Relaxed surfaces of NbPO5 (P41212)

Miller indices refer to the conventional cell with roughly a = 8.9 Å, c = 5.0 Å. A slab's termination, or an adsorbate's site, needn't be the most stable one. Unless it was free, the lattice is the bulk crystal's, which may come from another functional.

A (100) slab (8 Nb, 40 O and 8 P atoms), relaxed in r2SCAN:
56
Lattice="4.992 0 0 0 9.0064 0 0 0 31.9867" pbc="T T F"
O 3.324 5.307 6.662
O 0.395 2.071 7.343
Nb 3.879 5.484 8.238
O 0.322 6.795 8.297
P 0.051 2.368 8.721
O 4.545 3.874 8.96
O 1.682 8.607 9.283
O 3.879 1.549 9.358
O 2.48 6.21 9.355
P 1.265 7.166 9.476
O 1.222 2.274 9.76
Nb 2.464 0.995 10.564
O 0.61 6.878 10.818
O 3.527 8.513 11.164
O 1.064 0.387 11.807
O 3.202 2.071 12.051
Nb 4.893 8.057 12.373
O 3.668 6.573 13.099
P 3.662 1.829 13.51
O 1.3 7.255 13.59
O 4.082 0.352 13.669
O 4.855 2.74 13.787
O 2.003 4.856 13.848
P 2.453 6.33 13.981
O 2.502 2.133 14.454
Nb 1.181 3.527 15.107
O 2.826 6.597 15.458
O 4.919 4.892 15.572
O 2.423 4.114 16.414
O 0.33 2.409 16.528
Nb 3.677 5.479 16.88
O 0.006 6.873 17.533
P 4.949 2.677 18.006
O 4.499 4.151 18.138
O 2.359 6.267 18.199
O 1.586 8.654 18.318
O 3.796 1.752 18.396
P 1.166 7.177 18.477
O 1.172 2.433 18.888
Nb 2.397 0.949 19.614
O 0.706 6.935 19.936
O 3.56 8.619 20.18
O 1.031 0.494 20.822
O 3.106 2.129 21.169
Nb 4.96 8.011 21.422
O 3.718 6.732 22.226
P 3.761 1.841 22.511
O 4.976 2.797 22.631
O 1.383 7.457 22.628
O 4.178 0.399 22.704
O 2.049 5.133 23.026
P 2.547 6.638 23.265
O 2.818 2.212 23.69
Nb 1.383 3.522 23.748
O 2.891 6.936 24.643
O 0.828 3.699 25.324

A (201) slab (16 Nb, 80 O and 16 P atoms), relaxed in r2SCAN:
112
Lattice="9.0064 0 0 0 13.4461 0 0 0 27.9175" pbc="T T F"
O 0.815 10.725 7.261
O 6.444 9.533 7.605
O 4.219 4.211 7.861
O 1.332 6.544 7.949
O 0.265 0.44 8.146
O 6.264 13.169 8.215
O 3.819 6.989 8.285
O 2.603 1.283 8.495
P 2.29 7.333 8.711
Nb 5.325 5.951 8.795
O 2.194 8.852 8.791
P 6.974 8.919 8.81
Nb 3.602 2.892 8.88
O 6.597 7.331 8.862
Nb 0.871 10.454 8.92
P 1.505 0.259 9.016
O 6.608 4.373 9.074
O 2.079 12.323 9.054
O 8.464 8.992 9.152
Nb 7.599 13.368 9.239
O 7.54 2.051 9.439
O 8.409 11.692 9.495
O 5.123 2.505 9.874
P 6.63 3.117 9.957
O 2.438 3.779 10.016
O 6.256 9.449 10.146
O 2.341 6.86 10.262
O 1.023 0.734 10.445
O 4.754 5.807 10.454
O 1.715 10.514 11.057
O 6.825 13.387 11.16
O 6.808 3.447 11.42
P 2.003 3.793 11.541
O 0.536 4.163 11.486
O 4.182 8.392 11.57
O 4.154 11.025 11.596
Nb 3.417 6.743 11.802
Nb 5.6 9.714 11.893
P 2.65 11.206 11.982
O 2.279 2.388 12.081
O 2.429 12.725 12.138
O 2.896 4.783 12.231
O 6.883 11.17 12.356
P 7.198 12.672 12.449
Nb 1.129 0.766 12.463
O 6.669 8.119 12.532
O 7.391 5.73 12.702
O 8.717 12.826 12.717
O 8.754 2 12.788
Nb 8.138 3.863 12.952
O 4.959 6.344 13.052
P 6.413 6.775 13.225
O 2.137 7.213 13.17
O 2.494 10.652 13.449
O 6.382 13.274 13.618
O 4.96 9.754 13.798
O 0.457 4.364 14.119
O 1.879 0.844 14.299
O 6.997 3.466 14.469
O 6.64 6.905 14.748
P 1.91 7.343 14.692
O 0.456 7.774 14.865
Nb 3.635 10.255 14.965
O 4.251 12.118 15.13
O 4.214 1.292 15.2
O 2.888 8.389 15.216
O 2.166 5.999 15.386
P 2.695 1.446 15.468
Nb 5.632 13.353 15.455
O 2.379 2.948 15.561
O 7.4 9.335 15.687
O 6.932 1.394 15.78
O 6.782 11.73 15.836
P 7.154 2.912 15.936
Nb 1.097 4.404 16.025
Nb 7.92 7.375 16.116
O 8.657 3.093 16.322
O 8.685 5.726 16.348
O 5.039 9.955 16.432
P 6.506 10.325 16.376
O 2.305 10.671 16.497
O 2.322 0.731 16.757
O 6.218 3.604 16.86
O 0.251 8.311 17.464
O 5.526 13.384 17.472
O 6.845 7.258 17.656
O 1.753 4.669 17.772
O 6.941 10.339 17.901
P 2.126 11.002 17.961
O 0.619 11.613 18.043
O 3.906 2.426 18.423
O 3.037 12.067 18.479
Nb 3.096 0.75 18.678
O 3.961 5.126 18.766
O 2.105 9.745 18.844
P 6.009 0.413 18.901
O 6.582 1.795 18.863
Nb 5.374 3.664 18.998
Nb 8.105 11.226 19.037
P 2.47 5.199 19.108
O 6.697 5.266 19.126
O 2.094 6.787 19.055
Nb 0.822 8.167 19.122
P 6.793 6.785 19.207
O 7.106 12.835 19.422
O 8.322 7.129 19.633
O 1.761 0.949 19.702
O 4.768 0.233 19.772
O 5.836 7.574 19.969
O 8.722 9.907 20.057
O 1.941 4.586 20.313
O 5.318 3.393 20.656
